Relaxed structures: Rb2PdH2

Films of Rb2PdH2 were cut with (001), (100) or (110) faces. Each has the bulk's composition, and bare surfaces. Indices refer to the conventional cell of the ordered crystal (I4/mmm). The in-plane lattice was held at the bulk's, and all atoms relaxed.

Rb2PdH2 (I4/mmm), relaxed in r2SCAN:
{"group": "I4/mmm", "cell": {"a": 4.305, "c": 12.77}, "sites": [["H", "4e", 0, 0, 0.1325], ["Pd", "2a", 0, 0, 0], ["Rb", "4e", 0, 0, 0.3646]]}

The (001) surface of Rb2PdH2 (I4/mmm), 12.7 Å film, relaxed in r2SCAN:
10
Lattice="4.3042 0 0 0 4.3042 0 0 0 22.7792" pbc="T T F"
Rb 0 0 6.459
H 2.152 2.152 6.5
Pd 2.152 2.152 8.19
Rb 0 0 9.929
H 2.152 2.152 9.886
H 0 0 12.893
Rb 2.152 2.152 12.85
Pd 0 0 14.589
H 0 0 16.28
Rb 2.152 2.152 16.321

The (001) surface of Rb2PdH2 (I4/mmm), 12.7 Å film, relaxed in PBEsol:
10
Lattice="4.2411 0 0 0 4.2411 0 0 0 22.7792" pbc="T T F"
Rb 0 0 6.487
H 2.121 2.121 6.529
Pd 2.121 2.121 8.212
Rb 0 0 9.94
H 2.121 2.121 9.901
Rb 2.121 2.121 12.839
H 0 0 12.878
Pd 0 0 14.567
H 0 0 16.25
Rb 2.121 2.121 16.293

The (100) surface of Rb2PdH2 (I4/mmm), 10.6 Å film, relaxed in r2SCAN:
25
Lattice="12.7671 0 0 0 4.3042 0 0 0 21.483" pbc="T T F"
Rb 2.078 2.152 6.465
Rb 10.689 2.152 6.465
Pd 6.384 2.152 6.739
H 4.698 2.152 6.752
H 8.069 2.152 6.752
Pd 0 0 8.401
H 1.681 0 8.424
H 11.086 0 8.424
Rb 4.698 0 8.641
Rb 8.069 0 8.641
Rb 1.769 2.152 10.742
H 4.68 2.152 10.742
Pd 6.384 2.152 10.742
H 8.087 2.152 10.742
Rb 10.999 2.152 10.742
Rb 4.698 0 12.842
Rb 8.069 0 12.842
Pd 0 0 13.082
H 1.681 0 13.059
H 11.086 0 13.059
H 4.698 2.152 14.731
Pd 6.384 2.152 14.744
H 8.069 2.152 14.731
Rb 2.078 2.152 15.018
Rb 10.689 2.152 15.018

The (100) surface of Rb2PdH2 (I4/mmm), 10.6 Å film, relaxed in PBEsol:
25
Lattice="12.6827 0 0 0 4.2411 0 0 0 21.483" pbc="T T F"
Rb 2.061 2.121 6.526
Rb 10.622 2.121 6.526
H 4.661 2.121 6.814
Pd 6.341 2.121 6.815
H 8.021 2.121 6.814
Pd 0 0 8.424
H 1.676 0 8.449
H 11.006 0 8.449
Rb 4.66 0 8.68
Rb 8.023 0 8.68
Rb 1.751 2.121 10.742
H 4.646 2.121 10.742
Pd 6.341 2.121 10.742
H 8.037 2.121 10.742
Rb 10.932 2.121 10.742
Rb 4.66 0 12.803
Rb 8.023 0 12.803
H 1.676 0 13.034
H 11.006 0 13.034
Pd 0 0 13.059
H 4.661 2.121 14.669
Pd 6.341 2.121 14.668
H 8.021 2.121 14.669
Rb 2.061 2.121 14.957
Rb 10.622 2.121 14.957

The (110) surface of Rb2PdH2 (I4/mmm), 9.0 Å film, relaxed in r2SCAN:
15
Lattice="6.087 0 0 -3.0435 6.3835 0 0 0 18.9984" pbc="T T F"
Pd 3.044 0 6.523
H 3.044 1.689 6.511
Rb 0 1.788 6.456
Rb 3.044 4.595 6.456
H 0 4.694 6.511
Pd 0 0 9.499
H 0 1.693 9.499
Rb 3.044 1.719 9.499
Rb 0 4.665 9.499
H 3.044 4.691 9.499
Pd 3.044 0 12.475
H 3.044 1.689 12.488
Rb 0 1.788 12.542
Rb 3.044 4.595 12.542
H 0 4.694 12.488

The (110) surface of Rb2PdH2 (I4/mmm), 9.0 Å film, relaxed in PBEsol:
15
Lattice="5.9978 0 0 -2.9989 6.3413 0 0 0 18.9984" pbc="T T F"
Rb 0 1.778 6.502
Rb 2.999 4.564 6.502
Pd 2.999 0 6.577
H 2.999 1.684 6.554
H 0 4.657 6.554
Pd 0 0 9.499
H 0 1.686 9.499
Rb 2.999 1.709 9.499
Rb 0 4.632 9.499
H 2.999 4.655 9.499
Pd 2.999 0 12.422
H 2.999 1.684 12.444
H 0 4.657 12.444
Rb 0 1.778 12.497
Rb 2.999 4.564 12.497
